Relaxed structures from a DFT study of the aqueous cleavage of the Si-Si bond of SiH(SiH3)2-SiH3 (a cluster model of silicon) by water (helped by H3PO4); 3 further explicit waters

They can include metastable forms and fragments. Learned potentials proposed many of the starting structures.

The reactants' complex (21 H, 8 O, 1 P and 4 Si atoms, singlet), relaxed in B3LYP-D4 in a continuum of water:
34
pbc="F F F"
Si -0.481 -0.894 -2.452
Si -2.446 -0.722 -1.177
Si -2.298 -1.465 1.046
Si -3.235 1.488 -1.208
O 3.145 1.633 -1.271
O 0.275 1.942 1.083
P 1.129 0.682 1.465
O 0.927 0.321 2.891
O 2.649 0.995 1.197
O 0.685 -0.408 0.428
O 1.69 -2.741 0.862
O 0.703 2.947 -1.326
O 1.381 -2.31 3.521
H -0.877 -1.12 -3.871
H 0.322 0.352 -2.411
H 0.363 -2.041 -2.033
H -3.479 -1.563 -1.853
H -1.354 -2.601 1.197
H -1.905 -0.371 1.965
H -3.648 -1.938 1.464
H -3.38 1.983 -2.604
H -4.562 1.583 -0.541
H -2.291 2.385 -0.493
H 3.123 0.866 -1.865
H 2.313 2.126 -1.455
H 0.411 2.323 0.162
H 2.887 1.204 0.23
H 2.188 -2.369 4.053
H 1.089 -1.339 0.552
H 1.083 -3.437 0.564
H 0.062 2.649 -1.992
H 0.684 3.917 -1.361
H 1.617 -2.733 1.853
H 1.231 -1.343 3.382

The products' complex (21 H, 8 O, 1 P and 4 Si atoms, singlet), relaxed in B3LYP-D4 in a continuum of water:
34
pbc="F F F"
Si 2.976 1.331 -0.696
Si 2.376 -0.339 0.856
Si 2.51 -2.453 -0.172
Si -2.321 -2.309 1.765
O 0.506 -0.667 -3.762
O -1.557 0.519 -2.743
P -1.468 0.705 -1.197
O -0.862 -0.448 -0.471
O -2.961 0.99 -0.804
O -0.655 2.043 -0.988
O -3.039 1.84 1.655
O -0.304 2.385 1.607
O 0.845 -0.082 1.477
H 2.274 1.136 -1.992
H 2.653 2.691 -0.186
H 4.441 1.26 -0.953
H 3.303 -0.276 2.016
H 3.91 -2.715 -0.605
H 1.638 -2.497 -1.376
H 2.088 -3.541 0.751
H -3.215 -2.234 0.586
H -2.941 -3.21 2.773
H -2.157 -0.967 2.371
H -3.203 1.107 2.27
H 1.28 -0.092 -3.642
H -0.748 0.054 -3.155
H 0.127 -0.246 0.798
H 0.708 -1.457 -3.233
H -2.091 2.077 1.788
H -3.066 1.297 0.162
H 0.197 3.126 1.98
H 0.228 1.568 1.768
H -1.003 -2.865 1.381
H -0.469 2.269 -0.025

An intermediate (21 H, 8 O, 1 P and 4 Si atoms, singlet), relaxed in B3LYP-D4 in a continuum of water:
34
pbc="F F F"
Si 1.058 -0.497 3.37
Si 0.02 -1.148 1.373
Si -2.016 -2.295 1.535
Si 1.235 -3.347 1.483
O -1.12 3.15 -1.652
O 1.867 0.223 -4.165
P 0.971 0.955 -3.098
O -0.099 -0.151 -2.823
O 0.389 2.255 -3.548
O 1.895 1.114 -1.838
O 0.672 2.454 0.064
O -1.98 0.752 -1.239
O -0.804 0.572 1.064
H 0.883 -1.551 4.41
H 2.528 -0.343 3.164
H 0.58 0.786 3.965
H 0.678 -0.929 0.052
H -2.011 -3.189 2.728
H -2.217 -3.174 0.346
H -3.238 -1.442 1.638
H 1.029 -4.263 2.659
H 0.944 -4.237 0.303
H 2.733 -3.2 1.424
H -0.426 3.08 -0.905
H -1.663 2.296 -1.519
H 2.617 0.741 -4.508
H -0.873 0.14 -2.233
H -0.572 2.94 -2.488
H 0.141 1.746 0.567
H 1.146 2.993 0.716
H -1.614 0.632 -0.296
H -2.882 0.398 -1.258
H -1.37 0.879 1.79
H 1.499 1.658 -1.08
